Relaxed structures from a DFT study of As on B's site at the intrinsic stacking fault on (111) in BN (F-43m)

They can include metastable forms and reference structures, such as a clean host or a free molecule. Learned potentials proposed many of the starting structures, and made any amorphous part.

A guest at one site (AsB131N132), relaxed in r2SCAN:
264
Lattice="7.6573 -4.4209 0 0 8.8419 0 0 0 22.9619" pbc="T T T"
N 6.325 -2.196 1.545
N 0.015 0.008 1.55
N 5.089 0.008 1.55
N 7.616 0.039 1.545
N 6.436 2.224 1.545
N 2.552 4.402 1.55
N 5.145 4.46 1.545
N 1.261 6.575 1.545
N 3.843 6.575 1.545
N 2.552 -0.323 1.564
N 0.997 2.37 1.564
N 4.107 2.37 1.564
As 2.552 1.473 1.698
B 7.564 -2.918 2.091
B 3.848 -0.833 2.091
B 6.358 -0.725 2.069
B 5.197 1.503 2.091
B 1.203 3.748 2.091
B 3.9 3.748 2.091
B 6.403 3.696 2.069
B -0.001 5.894 2.064
B 2.552 5.868 2.069
B 5.104 5.894 2.064
B 1.255 8.009 2.091
N 7.639 -2.947 3.647
N 3.835 -0.754 3.647
N 6.377 -0.736 3.64
N 5.122 1.474 3.647
N 1.265 3.698 3.647
N 3.838 3.698 3.647
N 6.384 3.685 3.64
N -0.001 5.894 3.644
N 2.552 5.889 3.64
N 5.104 5.894 3.644
N 1.268 8.088 3.647
N 2.552 1.473 3.657
B 5.108 -1.48 4.169
B 7.649 -1.47 4.164
B 1.263 0.729 4.154
B 3.84 0.729 4.154
B 6.387 0.735 4.169
B 7.652 2.941 4.169
B 2.552 2.961 4.154
B 5.112 2.951 4.165
B 1.273 5.163 4.169
B 3.83 5.163 4.169
B 6.374 5.156 4.169
B 2.552 7.359 4.164
N 5.106 -1.476 5.728
N 7.655 -1.474 5.725
N 1.273 0.734 5.719
N 3.831 0.734 5.719
N 6.383 0.735 5.728
N 2.552 2.949 5.719
N 5.106 2.947 5.725
N 7.654 2.945 5.728
N 1.275 5.159 5.728
N 3.828 5.159 5.728
N 6.378 5.156 5.728
N 2.552 7.365 5.725
B 3.829 -2.211 6.248
B 6.38 -2.212 6.248
B 2.552 -0.002 6.24
B 5.106 -0.002 6.245
B 1.275 2.21 6.24
B 3.829 2.21 6.24
B 6.381 2.209 6.248
B 0 4.42 6.248
B 2.552 4.422 6.245
B 5.104 4.42 6.248
B 7.655 4.419 6.245
B 1.275 6.631 6.248
N 6.381 -2.212 7.807
N 2.552 -0.001 7.803
N 5.104 -0.001 7.806
N 1.276 2.209 7.803
N 3.828 2.209 7.803
N 6.38 2.209 7.807
N 0 4.42 7.807
N 2.552 4.42 7.806
N 5.104 4.42 7.807
N 1.275 6.631 7.807
N 3.828 6.631 7.807
N -0.001 8.841 7.806
B 1.276 -0.737 8.325
B 3.828 -0.737 8.325
B 6.38 -0.738 8.327
B 0 1.473 8.325
B 2.552 1.473 8.323
B 5.104 1.473 8.325
B 1.276 3.683 8.325
B 3.828 3.683 8.325
B 6.38 3.683 8.327
B -0.001 5.894 8.327
B 2.552 5.894 8.327
B 5.104 5.894 8.327
N 1.276 -0.737 9.886
N 3.828 -0.737 9.886
N 6.38 -0.738 9.886
N 0 1.473 9.886
N 2.552 1.473 9.884
N 5.104 1.473 9.886
N 1.276 3.683 9.886
N 3.828 3.683 9.886
N 6.381 3.683 9.886
N -0.001 5.894 9.887
N 2.552 5.893 9.886
N 5.104 5.894 9.887
B 5.104 -1.474 10.411
B 1.276 0.736 10.41
B 3.828 0.736 10.41
B 6.38 0.736 10.411
B -0.001 2.946 10.411
B 2.552 2.946 10.41
B 5.104 2.946 10.411
B 1.276 5.157 10.411
B 3.828 5.157 10.411
B 6.381 5.157 10.411
B -0.001 7.367 10.411
B 2.552 7.367 10.411
N 5.104 -1.475 11.983
N 1.276 0.736 11.983
N 3.828 0.736 11.983
N 6.38 0.736 11.983
N -0.001 2.946 11.983
N 2.552 2.946 11.983
N 5.104 2.946 11.983
N 1.276 5.157 11.983
N 3.828 5.157 11.983
N 6.381 5.157 11.983
N -0.001 7.367 11.983
N 2.552 7.367 11.983
B 3.828 -0.738 12.511
B 6.38 -0.738 12.511
B -0.001 1.473 12.511
B 2.552 1.473 12.511
B 5.104 1.473 12.511
B 1.276 3.683 12.511
B 3.828 3.683 12.511
B 6.38 3.683 12.511
B -0.001 5.894 12.511
B 2.552 5.894 12.511
B 5.104 5.894 12.511
B 1.276 8.104 12.511
N 3.828 -0.738 14.082
N 6.38 -0.738 14.083
N -0.001 1.473 14.082
N 2.552 1.473 14.082
N 5.104 1.473 14.082
N 1.276 3.683 14.082
N 3.828 3.683 14.082
N 6.38 3.683 14.083
N -0.001 5.894 14.082
N 2.552 5.894 14.083
N 5.104 5.894 14.082
N 1.276 8.104 14.082
B 5.104 -1.475 14.606
B 1.276 0.736 14.606
B 3.828 0.736 14.606
B 6.38 0.736 14.606
B -0.001 2.946 14.606
B 2.552 2.946 14.606
B 5.104 2.946 14.606
B 1.275 5.157 14.606
B 3.828 5.157 14.606
B 6.38 5.157 14.606
B -0.001 7.367 14.606
B 2.552 7.367 14.606
N 5.104 -1.475 16.165
N 1.276 0.736 16.165
N 3.828 0.736 16.165
N 6.38 0.736 16.165
N -0.001 2.946 16.165
N 2.552 2.946 16.165
N 5.104 2.946 16.165
N 1.275 5.157 16.165
N 3.828 5.157 16.165
N 6.381 5.157 16.165
N 0 7.367 16.165
N 2.552 7.367 16.165
B 6.38 -2.211 16.685
B 0 -0.001 16.685
B 2.552 -0.001 16.686
B 5.103 -0.001 16.685
B 7.656 -0.001 16.685
B 1.276 2.209 16.686
B 3.828 2.209 16.686
B 6.381 2.21 16.685
B 2.552 4.419 16.685
B 5.104 4.42 16.685
B 1.275 6.63 16.685
B 3.828 6.63 16.685
N 6.379 -2.211 18.246
N 0.001 0 18.244
N 2.552 -0.001 18.247
N 5.103 0 18.244
N 7.656 -0.001 18.246
N 1.276 2.209 18.247
N 3.828 2.209 18.247
N 6.381 2.21 18.246
N 2.552 4.418 18.244
N 5.105 4.42 18.246
N 1.276 6.629 18.246
N 3.828 6.629 18.246
B 7.656 -2.947 18.766
B 3.827 -0.739 18.766
B 6.377 -0.736 18.765
B 2.552 1.473 18.77
B 5.104 1.474 18.766
B 1.274 3.683 18.766
B 3.829 3.683 18.766
B 6.383 3.685 18.765
B -0.001 5.894 18.767
B 2.552 5.89 18.765
B 5.104 5.894 18.767
B 1.276 8.103 18.766
N 7.654 -2.946 20.326
N 3.827 -0.741 20.326
N 6.374 -0.734 20.324
N 2.552 1.473 20.334
N 5.106 1.475 20.326
N 1.272 3.683 20.326
N 3.831 3.683 20.326
N 6.387 3.687 20.324
N -0.001 5.894 20.33
N 2.552 5.886 20.324
N 5.104 5.894 20.33
N 1.277 8.101 20.326
B 6.383 -3.682 20.848
B 5.1 -1.474 20.848
B 7.646 -1.469 20.841
B 1.269 0.732 20.847
B 3.834 0.732 20.847
B 6.378 0.739 20.848
B 2.552 2.954 20.847
B 5.115 2.952 20.842
B 1.274 5.153 20.848
B 3.829 5.153 20.848
B 0.003 7.368 20.848
B 2.552 7.355 20.841
N 6.383 -3.679 22.414
N 5.097 -1.476 22.414
N 7.633 -1.461 22.393
N 1.257 0.725 22.409
N 3.847 0.725 22.409
N 6.378 0.742 22.414
N 2.552 2.968 22.409
N 5.127 2.96 22.393
N 1.271 5.152 22.414
N 3.832 5.152 22.414
N 2.552 7.34 22.393
N 0.006 7.366 22.414
B 6.365 -2.205 22.932
B 2.552 -0.028 22.92
B 5.105 -0.002 22.934
B 7.644 0.009 22.932
B 1.252 2.223 22.92
B 3.851 2.223 22.92
B 6.395 2.216 22.932
B 2.552 4.421 22.934
B 5.117 4.43 22.932
B 7.655 4.419 22.934
B 1.273 6.614 22.932
B 3.83 6.614 22.932

A guest at one site (AsB131N132), relaxed in r2SCAN:
264
Lattice="7.6573 -4.4209 0 0 8.8419 0 0 0 22.9619" pbc="T T T"
B 6.309 -2.145 0.007
B 2.645 0.03 0.007
B 6.361 2.115 0.007
B 1.349 2.276 0.007
B 5.013 4.451 0.007
B 1.297 6.536 0.007
N 3.825 -2.208 1.556
N 6.371 -2.196 1.563
N 0.001 0 1.573
N 2.571 0.002 1.563
N 5.105 0 1.56
N 1.287 2.225 1.563
N 3.833 2.213 1.556
N 6.374 2.194 1.563
N 0.001 4.417 1.556
N 2.553 4.421 1.56
N 5.088 4.423 1.563
N 1.284 6.615 1.563
B 5.098 -2.943 2.08
B 1.289 -0.744 2.07
B 3.836 -0.738 2.085
B 6.379 -0.731 2.085
B 0.001 1.488 2.07
B 2.56 1.478 2.08
B 5.101 1.469 2.085
B 1.279 3.69 2.085
B 3.823 3.683 2.085
B 6.369 3.677 2.07
B 0.001 5.886 2.08
B 2.557 5.89 2.085
N 5.104 -2.946 3.641
N 1.279 -0.738 3.635
N 3.832 -0.738 3.644
N 6.382 -0.734 3.644
N 0.001 1.477 3.635
N 2.555 1.475 3.641
N 5.103 1.472 3.644
N 1.277 3.687 3.644
N 3.827 3.683 3.644
N 6.379 3.683 3.635
N 0.001 5.893 3.641
N 2.555 5.893 3.644
B 6.381 -3.684 4.156
B 2.555 -1.475 4.161
B 5.106 -1.473 4.164
B 1.278 0.737 4.156
B 3.829 0.736 4.164
B 6.381 0.737 4.164
B 0.001 2.95 4.161
B 2.552 2.948 4.164
B 5.103 2.946 4.161
B 1.277 5.158 4.164
B 3.829 5.157 4.164
B 0.001 7.367 4.156
N 6.382 -3.684 5.719
N 2.553 -1.473 5.722
N 5.106 -1.474 5.723
N 1.276 0.737 5.719
N 3.829 0.737 5.723
N 6.382 0.737 5.723
N 0.001 2.947 5.722
N 2.553 2.947 5.723
N 5.106 2.947 5.722
N 1.277 5.158 5.723
N 3.83 5.158 5.723
N 0.001 7.369 5.719
B 3.829 -2.21 6.243
B 6.382 -2.211 6.242
B 0.001 0 6.239
B 2.553 0 6.242
B 5.105 0 6.243
B 1.276 2.21 6.242
B 3.829 2.21 6.243
B 6.382 2.211 6.242
B 0.001 4.421 6.243
B 2.553 4.421 6.243
B 5.106 4.421 6.242
B 1.277 6.632 6.242
N 3.829 -2.21 7.803
N 6.382 -2.211 7.802
N 0.001 0 7.801
N 2.553 0 7.802
N 5.105 0 7.803
N 1.277 2.21 7.802
N 3.829 2.211 7.803
N 6.382 2.211 7.802
N 0.001 4.421 7.803
N 2.553 4.421 7.803
N 5.106 4.421 7.802
N 1.276 6.632 7.802
B 5.105 -2.947 8.322
B 1.276 -0.737 8.322
B 3.829 -0.737 8.323
B 6.382 -0.737 8.323
B 0.001 1.473 8.322
B 2.553 1.474 8.322
B 5.106 1.474 8.323
B 1.277 3.684 8.323
B 3.829 3.684 8.323
B 6.382 3.684 8.322
B 0.001 5.895 8.322
B 2.553 5.895 8.323
N 5.105 -2.947 9.882
N 1.277 -0.737 9.882
N 3.829 -0.737 9.882
N 6.382 -0.737 9.882
N 0.001 1.474 9.882
N 2.553 1.474 9.882
N 5.106 1.474 9.882
N 1.277 3.684 9.882
N 3.829 3.684 9.882
N 6.382 3.684 9.882
N 0.001 5.895 9.882
N 2.553 5.895 9.882
B 6.382 -3.684 10.407
B 2.553 -1.473 10.407
B 5.105 -1.474 10.407
B 1.277 0.737 10.407
B 3.829 0.737 10.407
B 6.382 0.737 10.407
B 0.001 2.947 10.407
B 2.553 2.947 10.407
B 5.106 2.947 10.407
B 1.277 5.158 10.407
B 3.829 5.158 10.407
B 0.001 7.368 10.407
N 6.382 -3.684 11.979
N 2.553 -1.473 11.979
N 5.105 -1.474 11.98
N 1.277 0.737 11.979
N 3.829 0.737 11.98
N 6.382 0.737 11.98
N 0.001 2.947 11.979
N 2.553 2.947 11.98
N 5.106 2.947 11.979
N 1.277 5.158 11.98
N 3.829 5.158 11.98
N 0.001 7.368 11.979
B 5.105 -2.947 12.508
B 1.277 -0.737 12.507
B 3.829 -0.737 12.507
B 6.382 -0.737 12.507
B 0.001 1.474 12.507
B 2.553 1.474 12.508
B 5.105 1.474 12.507
B 1.277 3.684 12.507
B 3.829 3.684 12.507
B 6.382 3.684 12.507
B 0.001 5.895 12.508
B 2.553 5.895 12.507
N 5.105 -2.947 14.079
N 1.276 -0.737 14.079
N 3.829 -0.737 14.079
N 6.382 -0.737 14.079
N 0.001 1.473 14.079
N 2.553 1.474 14.079
N 5.106 1.474 14.079
N 1.277 3.684 14.079
N 3.829 3.684 14.079
N 6.382 3.684 14.079
N 0.001 5.895 14.079
N 2.553 5.895 14.079
B 6.382 -3.684 14.603
B 2.552 -1.473 14.602
B 5.105 -1.473 14.602
B 1.276 0.737 14.603
B 3.83 0.737 14.602
B 6.382 0.736 14.602
B 0.001 2.947 14.602
B 2.553 2.948 14.602
B 5.106 2.948 14.602
B 1.277 5.157 14.602
B 3.829 5.158 14.602
B 0.001 7.369 14.603
N 6.382 -3.684 16.163
N 2.552 -1.473 16.16
N 5.104 -1.473 16.162
N 1.277 0.737 16.163
N 3.83 0.738 16.162
N 6.382 0.736 16.162
N 0.001 2.946 16.16
N 2.554 2.948 16.162
N 5.107 2.948 16.16
N 1.277 5.157 16.162
N 3.828 5.159 16.162
N 0.001 7.368 16.163
B 3.826 -2.209 16.681
B 6.38 -2.211 16.682
B 0.001 0 16.686
B 2.553 0.001 16.682
B 5.105 0 16.683
B 1.278 2.21 16.682
B 3.832 2.212 16.681
B 6.382 2.21 16.682
B 0.001 4.417 16.681
B 2.553 4.421 16.683
B 5.105 4.422 16.682
B 1.276 6.631 16.682
N 3.823 -2.207 18.24
N 6.378 -2.21 18.242
N 2.555 0.003 18.242
N 5.105 0 18.246
N 1.28 2.211 18.242
N 3.836 2.214 18.24
N 6.383 2.207 18.242
N 0.001 4.414 18.24
N 2.553 4.421 18.246
N 5.103 4.424 18.242
N 1.275 6.628 18.242
N 0.001 0 18.25
B 5.095 -2.941 18.758
B 1.283 -0.741 18.763
B 3.826 -0.734 18.764
B 6.38 -0.741 18.764
B 0.001 1.481 18.763
B 2.564 1.48 18.758
B 5.109 1.475 18.764
B 1.278 3.68 18.764
B 3.832 3.687 18.764
B 6.375 3.68 18.763
B 0.001 5.882 18.758
B 2.549 5.896 18.764
N 5.082 -2.934 20.309
N 1.296 -0.748 20.325
N 3.827 -0.73 20.33
N 6.377 -0.742 20.33
N 0.001 1.495 20.325
N 2.576 1.487 20.309
N 5.112 1.473 20.33
N 1.281 3.679 20.33
N 3.831 3.691 20.33
N 6.363 3.673 20.325
N 0.001 5.868 20.309
N 2.546 5.894 20.33
B 6.358 -3.67 20.836
B 5.093 -1.464 20.848
B 3.844 0.743 20.848
B 6.379 0.721 20.848
B 1.3 0.75 20.836
B 2.566 2.957 20.848
B 1.279 5.142 20.848
B 3.814 5.164 20.848
B 0.001 7.341 20.836
B 2.554 -1.474 20.85
B 0.001 2.949 20.85
B 5.104 2.947 20.85
N 6.103 -3.523 22.442
N 2.538 -1.465 22.427
N 5.065 -1.433 22.423
N 6.367 0.682 22.423
N 3.884 0.752 22.423
N 1.556 0.898 22.442
N 0.001 2.93 22.427
N 2.593 2.988 22.423
N 5.121 2.956 22.427
N 1.291 5.103 22.423
N 3.774 5.173 22.423
N 0.001 7.046 22.442
As 0.001 0 22.576
B 3.807 -2.198 22.947
B 5.105 0 22.942
B 3.851 2.223 22.947
B 0.001 4.395 22.947
B 2.553 4.421 22.942

A guest at one site (AsB131N132), relaxed in r2SCAN:
264
Lattice="7.6573 -4.4209 0 0 8.8419 0 0 0 22.9619" pbc="T T T"
As 7.369 4.254 0.106
N 3.836 -2.203 1.549
N 6.392 -2.209 1.547
N 0.01 4.423 1.549
N 1.283 6.64 1.547
N 2.577 0.005 1.564
N 5.113 0.004 1.552
N 1.293 2.229 1.564
N 3.843 2.218 1.55
N 6.399 2.199 1.563
N 2.56 4.426 1.552
N 5.104 4.442 1.563
N 0.116 0.067 1.865
B 5.111 -2.938 2.078
B 3.848 -0.732 2.078
B 6.392 -0.73 2.074
B 2.571 1.484 2.08
B 5.118 1.474 2.08
B 1.29 3.698 2.078
B 3.836 3.695 2.08
B 6.387 3.687 2.114
B 0.011 5.895 2.078
B 2.564 5.9 2.074
B 1.344 -0.728 2.164
B 0.042 1.527 2.164
N 5.118 -2.939 3.645
N 3.846 -0.733 3.647
N 6.393 -0.726 3.644
N 2.565 1.481 3.647
N 5.114 1.48 3.645
N 1.288 3.697 3.647
N 3.839 3.689 3.645
N 0.014 5.901 3.645
N 2.568 5.899 3.644
N 1.32 -0.748 3.701
N 0.012 1.517 3.701
N 6.381 3.684 3.678
B 6.389 -3.671 4.184
B 2.58 -1.477 4.191
B 5.12 -1.466 4.166
B 1.296 0.748 4.192
B 3.842 0.742 4.166
B 6.392 0.745 4.164
B 0.011 2.972 4.191
B 2.563 2.956 4.166
B 5.111 2.951 4.178
B 1.291 5.167 4.166
B 3.842 5.162 4.163
B 0.015 7.368 4.184
N 6.389 -3.676 5.739
N 2.573 -1.474 5.744
N 5.118 -1.468 5.73
N 1.29 0.745 5.742
N 3.839 0.741 5.729
N 6.391 0.744 5.728
N 0.011 2.965 5.744
N 2.562 2.954 5.729
N 5.11 2.95 5.736
N 1.288 5.166 5.73
N 3.84 5.162 5.728
N 0.011 7.371 5.739
B 5.115 0.006 6.248
B 2.563 4.427 6.248
B 3.843 -2.208 6.254
B 6.391 -2.201 6.255
B 0.01 0.005 6.255
B 2.566 0.004 6.256
B 1.287 2.22 6.256
B 3.836 2.215 6.251
B 6.389 2.215 6.252
B 0.01 4.432 6.254
B 5.113 4.425 6.252
B 1.289 6.635 6.255
N 3.839 -2.208 7.813
N 6.389 -2.205 7.813
N 0.007 0.004 7.812
N 2.562 0.004 7.813
N 5.113 0.004 7.809
N 1.284 2.216 7.813
N 3.834 2.214 7.811
N 6.388 2.214 7.811
N 0.007 4.429 7.813
N 2.56 4.425 7.809
N 5.111 4.424 7.811
N 1.285 6.635 7.813
B 5.112 -2.944 8.331
B 1.284 -0.733 8.33
B 3.837 -0.734 8.329
B 6.388 -0.732 8.329
B 0.007 1.478 8.33
B 2.559 1.477 8.33
B 5.111 1.477 8.328
B 1.283 3.689 8.329
B 3.835 3.687 8.328
B 6.387 3.687 8.329
B 0.007 5.899 8.331
B 2.56 5.898 8.329
N 5.11 -2.946 9.888
N 1.281 -0.735 9.888
N 3.833 -0.735 9.888
N 6.385 -0.734 9.888
N 0.004 1.476 9.888
N 2.557 1.476 9.888
N 5.109 1.476 9.887
N 1.281 3.687 9.888
N 3.832 3.686 9.887
N 6.385 3.686 9.888
N 0.004 5.897 9.888
N 2.557 5.896 9.888
B 6.384 -3.683 10.411
B 2.556 -1.472 10.41
B 5.108 -1.472 10.411
B 1.28 0.739 10.411
B 3.832 0.738 10.41
B 6.384 0.739 10.411
B 0.003 2.949 10.41
B 2.556 2.949 10.41
B 5.108 2.949 10.41
B 1.28 5.16 10.411
B 3.832 5.159 10.411
B 0.003 7.37 10.411
N 6.381 -3.684 11.981
N 2.553 -1.474 11.981
N 5.105 -1.474 11.981
N 1.277 0.737 11.981
N 3.829 0.737 11.981
N 6.381 0.737 11.981
N 0 2.947 11.981
N 2.553 2.947 11.981
N 5.105 2.947 11.981
N 1.277 5.158 11.981
N 3.829 5.158 11.981
N 0 7.368 11.981
B 5.104 -2.948 12.507
B 1.276 -0.737 12.507
B 3.828 -0.737 12.507
B 6.381 -0.737 12.507
B 0 1.473 12.507
B 2.552 1.473 12.507
B 5.104 1.473 12.507
B 1.276 3.684 12.507
B 3.828 3.684 12.507
B 6.38 3.684 12.507
B 0 5.894 12.507
B 2.552 5.894 12.507
N 7.654 -2.95 14.076
N 3.825 -0.738 14.077
N 6.378 -0.739 14.077
N 2.549 1.472 14.078
N 5.102 1.472 14.077
N 7.654 1.471 14.077
N 1.273 3.682 14.077
N 3.825 3.682 14.077
N 6.377 3.682 14.078
N 2.549 5.893 14.077
N 5.101 5.892 14.077
N 1.272 8.103 14.076
B 5.101 -1.476 14.598
B 7.654 -1.478 14.597
B 1.272 0.734 14.598
B 3.825 0.735 14.599
B 6.377 0.734 14.599
B 2.549 2.945 14.599
B 5.1 2.944 14.599
B 7.653 2.945 14.599
B 1.273 5.155 14.598
B 3.824 5.155 14.599
B 6.377 5.155 14.599
B 2.547 7.367 14.597
N 5.097 -1.477 16.155
N 7.651 -1.48 16.152
N 1.27 0.733 16.156
N 3.822 0.734 16.158
N 6.374 0.732 16.156
N 2.547 2.943 16.158
N 5.097 2.943 16.157
N 7.65 2.943 16.157
N 1.27 5.152 16.155
N 3.821 5.154 16.156
N 6.374 5.153 16.157
N 2.544 7.366 16.152
B 6.373 -2.215 16.673
B 2.545 -0.003 16.673
B 5.098 -0.004 16.676
B 7.651 -0.01 16.67
B 1.27 2.205 16.673
B 3.822 2.206 16.678
B 6.372 2.206 16.676
B 2.545 4.416 16.676
B 5.096 4.415 16.676
B 7.649 4.416 16.675
B 1.269 6.627 16.673
B 3.817 6.63 16.67
N 6.369 -2.216 18.23
N 2.544 -0.003 18.233
N 5.095 -0.006 18.238
N 7.649 -0.018 18.224
N 1.27 2.204 18.233
N 3.819 2.205 18.241
N 6.371 2.202 18.234
N 2.543 4.415 18.238
N 5.093 4.415 18.234
N 7.649 4.416 18.235
N 1.266 6.623 18.23
N 3.809 6.632 18.224
B 7.65 -2.95 18.748
B 7.646 1.447 18.735
B 5.077 5.898 18.735
B 1.271 8.1 18.748
B 3.816 -0.738 18.753
B 6.37 -0.747 18.752
B 2.544 1.468 18.757
B 5.095 1.467 18.76
B 1.269 3.674 18.753
B 3.818 3.679 18.76
B 6.371 3.678 18.756
B 2.539 5.89 18.752
N 7.647 -2.944 20.306
N 3.814 -0.734 20.318
N 6.367 -0.748 20.319
N 7.647 1.426 20.272
N 2.54 1.466 20.324
N 5.094 1.466 20.324
N 1.271 3.669 20.318
N 3.817 3.679 20.323
N 6.375 3.68 20.323
N 2.536 5.888 20.319
N 5.059 5.909 20.272
N 1.274 8.094 20.306
B 6.334 -3.632 20.772
B 5.08 -1.465 20.834
B 7.649 -1.476 20.841
B 1.261 0.728 20.835
B 3.816 0.735 20.849
B 6.367 0.718 20.837
B 2.545 2.937 20.849
B 5.093 2.94 20.843
B 1.271 5.132 20.834
B 3.806 5.155 20.837
B 0.022 7.3 20.771
B 2.547 7.362 20.841
N 6.202 -3.468 22.252
N 0.098 7.105 22.251
N 7.653 -1.466 22.413
N 5.067 -1.43 22.414
N 1.29 0.745 22.413
N 3.817 0.741 22.421
N 6.364 0.709 22.412
N 2.55 2.934 22.421
N 5.094 2.941 22.398
N 1.295 5.103 22.414
N 3.796 5.156 22.412
N 2.558 7.36 22.413
B 3.822 -2.205 22.941
B 6.342 -2.129 22.908
B 5.085 0.009 22.94
B 3.823 2.207 22.938
B 6.377 2.18 22.932
B 0.001 4.412 22.941
B 2.551 4.399 22.94
B 5.075 4.432 22.931
B 1.328 6.556 22.908
B 2.556 -0.009 22.953
B 1.27 2.218 22.953
